Relaxed structures: Fm-3m Ni(100) on R-3c InF3(10-14)

6 cells of Ni(100) on 1 of InF3(10-14), with [011] along [1-210]; the film is strained by +4.2% and +3.6% in the plane and −4.3% along its normal. The learned potential PET-MAD placed the film on the substrate, for up to three pairs of terminations. DFT then relaxed up to 6 Å on each side of the interface, with the rest of the substrate held and the rest of the film rigid, and the same atoms of each slab alone.

The interface (F42In14Ni42), relaxed in r2SCAN+rVV10:
98
Lattice="5.0827 0 0 0 7.6715 0 0 0 44.8" pbc="T T F"
F 1.116 3.408 7.013
F 3.954 7.295 7.051
In 0.065 2.79 8.518
In 5.019 6.635 8.528
F 0.828 0.858 8.647
F 4.273 4.696 8.622
F 3.441 2.084 9.436
F 1.65 5.92 9.435
F 0.933 3.143 10.372
F 4.158 6.971 10.387
In 2.567 2.33 11.34
In 2.513 6.166 11.343
F 1.75 0.426 11.364
F 3.331 4.262 11.358
F 4.245 1.588 12.285
F 0.838 5.421 12.285
F 1.673 2.641 13.198
F 3.409 6.476 13.198
In 0 1.873 14.166
F 4.277 3.791 14.166
In 0 5.709 14.166
F 0.805 7.627 14.166
F 3.409 1.105 15.134
F 1.673 4.941 15.134
F 0.868 2.172 16.033
F 4.215 6.008 16.033
In 2.541 1.405 17.001
F 3.347 3.323 17.001
In 2.541 5.24 17.001
F 1.736 7.158 17.001
F 4.215 0.637 17.969
F 0.868 4.473 17.969
F 1.673 1.704 18.867
F 3.409 5.54 18.867
In 0 0.936 19.836
F 4.277 2.854 19.836
In 0 4.772 19.836
F 0.805 6.69 19.836
F 3.409 0.169 20.804
F 1.673 4.004 20.804
F 0.885 1.225 21.689
F 4.192 5.029 21.699
F 1.787 6.264 22.578
In 2.58 0.498 22.667
F 3.339 2.422 22.693
In 2.474 4.312 22.681
F 0.831 3.489 23.692
F 4.211 7.505 23.782
F 1.664 0.909 24.483
F 3.388 4.642 24.502
F 0.935 5.741 25.039
In 5.044 3.95 25.539
In 0.195 7.623 25.562
F 4.3 1.907 25.76
F 1.87 3.1 26.328
F 3.048 6.961 26.366
Ni 1.716 1.831 27.833
Ni 4.288 1.928 27.81
Ni 1.725 4.463 27.837
Ni 1.673 7.032 27.782
Ni 4.32 6.969 27.866
Ni 4.306 4.455 27.983
Ni 0.461 0.619 29.487
Ni 3.001 0.626 29.478
Ni 3.005 3.149 29.485
Ni 0.465 3.151 29.501
Ni 0.496 5.73 29.5
Ni 2.976 5.731 29.484
Ni 1.733 1.891 31.144
Ni 1.738 4.438 31.148
Ni 4.272 4.45 31.142
Ni 1.732 7.014 31.138
Ni 4.266 7.003 31.139
Ni 4.271 1.886 31.151
Ni 0.461 0.611 32.792
Ni 3.002 0.611 32.792
Ni 0.461 3.168 32.792
Ni 3.002 3.168 32.792
Ni 0.461 5.725 32.792
Ni 3.002 5.725 32.792
Ni 1.731 1.89 34.452
Ni 4.272 1.89 34.452
Ni 1.731 4.447 34.452
Ni 4.272 4.447 34.452
Ni 1.731 7.004 34.452
Ni 4.272 7.004 34.452
Ni 0.461 0.611 36.112
Ni 3.002 0.611 36.112
Ni 0.461 3.168 36.112
Ni 3.002 3.168 36.112
Ni 0.461 5.725 36.112
Ni 3.002 5.725 36.112
Ni 1.731 1.89 37.771
Ni 4.272 1.89 37.771
Ni 1.731 4.447 37.771
Ni 4.272 4.447 37.771
Ni 1.731 7.004 37.771
Ni 4.272 7.004 37.771

The strained slab of Fm-3m Ni(100) alone (Ni42), relaxed in r2SCAN+rVV10:
42
Lattice="5.0827 0 0 0 7.6715 0 0 0 23.04" pbc="T T F"
Ni 1.719 1.891 6.606
Ni 4.277 1.891 6.606
Ni 1.719 4.448 6.606
Ni 4.277 4.448 6.606
Ni 1.719 7.005 6.606
Ni 4.277 7.005 6.606
Ni 0.457 0.612 8.201
Ni 2.998 0.612 8.172
Ni 0.457 3.169 8.201
Ni 2.998 3.169 8.172
Ni 0.457 5.726 8.201
Ni 2.998 5.726 8.172
Ni 1.73 1.891 9.867
Ni 4.266 1.891 9.867
Ni 1.73 4.448 9.867
Ni 4.266 4.448 9.867
Ni 1.73 7.005 9.867
Ni 4.266 7.005 9.867
Ni 0.457 0.612 11.52
Ni 2.998 0.612 11.52
Ni 0.457 3.169 11.52
Ni 2.998 3.169 11.52
Ni 0.457 5.726 11.52
Ni 2.998 5.726 11.52
Ni 1.727 1.891 13.18
Ni 4.269 1.891 13.18
Ni 1.727 4.448 13.18
Ni 4.269 4.448 13.18
Ni 1.727 7.005 13.18
Ni 4.269 7.005 13.18
Ni 0.457 0.612 14.839
Ni 2.998 0.612 14.839
Ni 0.457 3.169 14.839
Ni 2.998 3.169 14.839
Ni 0.457 5.726 14.839
Ni 2.998 5.726 14.839
Ni 1.727 1.891 16.499
Ni 4.269 1.891 16.499
Ni 1.727 4.448 16.499
Ni 4.269 4.448 16.499
Ni 1.727 7.005 16.499
Ni 4.269 7.005 16.499
